Relaxed structures from a DFT study of the aqueous oxidation of the Si-H bond of Si(OSiH3)(SiH3)(OH)-H (a cluster model of silicon with oxygen) by peracetic acid; 3 further explicit waters, multistep oxidation

They can include metastable forms and fragments. Learned potentials proposed many of the starting structures.

The reactants' complex (2 C, 18 H, 8 O and 3 Si atoms, singlet), relaxed in B3LYP-D4 in a continuum of water:
31
pbc="F F F"
O 0.897 -1.595 1.167
Si 0.001 -2.104 -0.12
Si -2.302 -2.041 0.336
O 0.336 -1.138 -1.41
Si 1.246 -1.022 -2.781
H 0.464 -3.472 -0.472
O 1.372 2.507 -0.076
O 0.558 2.133 -1.189
C -0.704 1.803 -0.835
C -1.548 1.549 -2.045
O -1.084 1.749 0.316
O 0.072 2.036 2.816
O 2.724 0.355 0.536
O -0.153 -0.614 3.362
H 0.453 -1.238 1.997
H -3.061 -2.424 -0.884
H -2.628 -3.012 1.416
H -2.741 -0.69 0.768
H 0.371 -0.586 -3.893
H 2.33 -0.035 -2.584
H 1.833 -2.348 -3.097
H 1.881 1.654 0.137
H -2.088 0.602 -1.907
H -2.289 2.361 -2.113
H -0.955 1.52 -2.966
H -0.177 2.032 1.865
H 1.005 2.298 2.83
H 3.274 0.527 1.316
H 2.108 -0.369 0.803
H -0.101 0.368 3.223
H -1.095 -0.807 3.486

The products' complex (2 C, 18 H, 8 O and 3 Si atoms, singlet), relaxed in B3LYP-D4 in a continuum of water:
31
pbc="F F F"
O 2.174 0.092 -0.347
Si 1.077 0.007 -1.573
Si 1.992 0.706 -3.609
O -0.186 0.957 -1.143
Si -1.74 1.472 -1.283
H 2.093 -1.252 0.77
O 0.608 -1.554 -1.749
O -1.238 -2.39 0.109
C -1.515 -1.76 1.127
C -2.911 -1.379 1.519
O -0.591 -1.346 1.979
O 1.937 2.153 1.283
O 1.866 -1.932 1.451
O -0.386 1.462 2.545
H 2.141 0.891 0.263
H 2.488 2.103 -3.485
H 0.966 0.666 -4.685
H 3.129 -0.164 -4.007
H -2.64 0.317 -1.518
H -1.851 2.427 -2.412
H -2.119 2.147 -0.019
H 0.029 -1.945 -1.053
H -3.631 -1.732 0.772
H -2.971 -0.283 1.613
H -3.145 -1.805 2.506
H 2.631 2.22 1.956
H 1.107 1.935 1.781
H 1.985 -2.788 1.009
H 0.356 -1.636 1.717
H -1.132 1.9 2.106
H -0.523 0.509 2.376

An intermediate (2 C, 18 H, 8 O and 3 Si atoms, singlet), relaxed in B3LYP-D4 in a continuum of water:
31
pbc="F F F"
O -0.592 -1.237 -1.128
Si 0.808 -0.255 -1.22
Si 0.707 1.94 -2.101
O 1.221 -0.868 -2.811
Si 2.553 -1.459 -3.541
H 1.995 -0.832 -0.531
O 0.301 0.593 0.35
O 0.163 -0.354 1.46
C 0.351 0.181 2.671
C 0.848 1.583 2.781
O 0.081 -0.553 3.617
O -2.271 1.473 0.716
O -2.599 -1.063 0.421
O -2.028 -2.202 2.67
H -1.786 -1.199 -0.203
H 2.044 2.299 -2.657
H 0.308 3.049 -1.189
H -0.247 1.96 -3.248
H 3.58 -0.402 -3.748
H 2.175 -2.008 -4.868
H 3.18 -2.547 -2.74
H -0.689 -1.835 -1.884
H 0.091 2.27 2.373
H 1.76 1.711 2.18
H 1.038 1.816 3.834
H -1.311 1.37 0.506
H -2.64 2.007 -0.004
H -2.608 -0.053 0.576
H -1.286 -1.712 3.09
H -2.759 -2.164 3.307
H -2.387 -1.51 1.319
